Relaxed structures: Zn0.4375Cd0.5625Se/Cd0.375Mg0.625S0.125Se0.6875Te0.1875 on Cd0.375Mg0.625S0.125Se0.6875Te0.1875(001)

Each layer is strained to the substrate's lattice, and an alloy is one quasirandom cell.

Bulk Zn0.4375Cd0.5625Se, strained in its (001) plane (9 Cd, 16 Se and 7 Zn atoms), relaxed in r2SCAN+rVV10:
32
Lattice="8.5659 0 0 0 8.5659 0 0 0 11.3795" pbc="T T T"
Zn 0.039 0.039 0.636
Cd 4.24 0.042 0.655
Zn 0.035 4.243 0.654
Cd 4.237 4.23 0.657
Se 6.54 4.28 2
Se 6.54 8.564 1.962
Se 2.022 0.119 2.092
Se 2.013 4.162 2.129
Zn 2.08 2.122 3.521
Cd 6.488 2.12 3.532
Cd 2.081 6.441 3.515
Cd 6.492 6.441 3.524
Se 4.164 2.134 4.841
Se 0.126 2.021 5.014
Se 4.285 6.427 4.976
Se 0.005 6.543 5.146
Zn 0.042 0.04 6.49
Cd 4.235 0.044 6.476
Cd 0.041 4.24 6.451
Cd 4.231 4.235 6.455
Se 6.538 0.129 7.833
Se 6.429 4.174 7.922
Se 2.021 0.001 7.967
Se 2.125 4.286 8.05
Zn 2.082 2.128 9.279
Zn 6.489 2.131 9.268
Zn 2.084 6.441 9.295
Cd 6.5 6.457 9.278
Se 4.286 2.126 10.44
Se 4.175 6.428 10.569
Se 0.002 2.145 10.66
Se 0.128 6.422 10.787

Bulk Cd0.375Mg0.625S0.125Se0.6875Te0.1875, strained in its (001) plane (6 Cd, 10 Mg, 2 S, 11 Se and 3 Te atoms), relaxed in r2SCAN+rVV10:
32
Lattice="8.5659 0 0 0 8.5659 0 0 0 12.0834" pbc="T T T"
Cd 8.531 0.011 0.605
Mg 4.376 8.483 0.574
Mg 0 4.284 0.74
Mg 4.285 4.345 0.71
Se 6.43 4.292 2.124
Se 6.391 0.004 2.163
Se 2.133 4.289 2.191
Te 2.193 8.56 2.262
Cd 6.423 2.17 3.706
Cd 6.544 6.414 3.697
Mg 2.166 2.279 3.805
Mg 1.946 6.289 3.797
Se 0.023 2.182 5.251
Se 4.279 2.239 5.28
Te 4.265 6.346 5.288
S 8.564 6.383 5.266
Cd 8.499 8.511 6.71
Cd 4.367 0.093 6.819
Cd 8.548 4.335 6.832
Mg 4.287 4.17 6.954
Se 2.167 4.29 8.391
Se 6.392 4.289 8.389
Te 2.118 8.551 8.446
Se 6.458 8.563 8.439
Mg 6.405 2.169 9.835
Mg 6.342 6.397 9.871
Mg 2.139 2.266 9.953
Mg 2.225 6.287 10.007
Se 8.523 2.249 11.278
Se 8.533 6.331 11.266
S 4.321 6.373 11.337
Se 4.309 2.176 11.351

A superlattice of the two layers (23 Cd, 15 Mg, 3 S, 40 Se, 5 Te and 10 Zn atoms), relaxed in r2SCAN:
96
Lattice="8.5659 0 0 0 8.5659 0 0 0 35.2154" pbc="T T T"
Zn 0.036 8.535 0.512
Cd 4.236 0.115 0.641
Zn 0.022 4.312 0.566
Cd 4.284 4.176 0.806
Se 6.568 0.011 1.902
Se 1.983 0.105 2.031
Se 6.615 4.275 2.036
Se 1.968 4.17 2.107
Zn 2.033 2.107 3.47
Cd 6.527 2.092 3.527
Cd 2.077 6.449 3.491
Cd 6.498 6.477 3.495
Se 4.154 2.129 4.771
Se 4.286 6.428 4.942
Se 0.137 2.019 5.025
Se 0.005 6.55 5.128
Cd 4.223 0.054 6.435
Cd 4.222 4.221 6.412
Cd 0.035 4.253 6.443
Zn 0.038 0.033 6.483
Se 6.528 0.129 7.802
Se 2.021 0.002 7.94
Se 6.415 4.173 7.904
Se 2.129 4.285 8.036
Zn 6.493 2.124 9.242
Zn 2.081 2.119 9.265
Zn 2.084 6.452 9.275
Cd 6.506 6.463 9.259
Se 4.288 2.094 10.412
Se 4.175 6.464 10.54
Se 0.003 2.132 10.648
Se 0.13 6.433 10.778
Cd 4.22 4.236 11.936
Zn 0.038 0.042 12.033
Zn 0.045 4.238 12.015
Cd 4.243 0.045 12.061
Se 6.51 4.285 13.287
Se 6.54 0.002 13.384
Se 2.027 0.124 13.508
Se 2.047 4.153 13.458
Zn 2.122 2.151 14.913
Cd 6.434 2.185 14.879
Cd 2.108 6.408 14.878
Cd 6.459 6.384 14.878
Se 0.102 2.225 16.312
Se 4.175 2.172 16.316
Se 4.286 6.396 16.399
Se 8.564 6.359 16.456
Mg 4.348 0.016 17.736
Cd 8.554 0.062 17.812
Mg 0.048 4.241 17.878
Mg 4.219 4.272 17.857
Se 6.424 4.243 19.197
Se 6.376 0.032 19.301
Se 2.123 4.262 19.39
Te 2.207 0.013 19.466
Cd 6.529 6.382 20.763
Cd 6.413 2.182 20.858
Mg 1.947 6.29 20.948
Mg 2.139 2.273 21.015
Se 4.276 2.238 22.434
Se 8.56 2.178 22.42
Te 4.281 6.333 22.405
S 8.54 6.374 22.375
Cd 8.49 8.485 23.844
Cd 4.37 0.074 23.941
Cd 8.549 4.349 23.972
Mg 4.303 4.175 24.08
Se 2.184 4.296 25.51
Se 6.39 4.287 25.519
Te 2.121 8.559 25.567
Se 6.451 8.552 25.569
Mg 6.414 2.162 26.941
Mg 6.339 6.393 26.985
Mg 2.165 2.277 27.07
Mg 2.241 6.295 27.11
Se 8.538 6.319 28.33
Se 8.533 2.25 28.357
S 4.326 6.376 28.447
Se 4.328 2.189 28.473
Cd 8.525 -0.001 29.736
Mg 4.383 8.487 29.756
Mg 8.55 4.288 29.882
Mg 4.307 4.366 29.915
Se 2.108 4.296 31.324
Se 6.46 4.316 31.32
Se 6.413 8.539 31.322
Te 2.172 8.553 31.399
Cd 6.479 2.145 32.844
Mg 2.107 2.281 32.913
Mg 1.898 6.288 32.919
Cd 6.616 6.427 32.928
Se 4.255 2.202 34.279
Te 4.229 6.375 34.344
Se 0.041 2.167 34.446
S 0.058 6.397 34.536
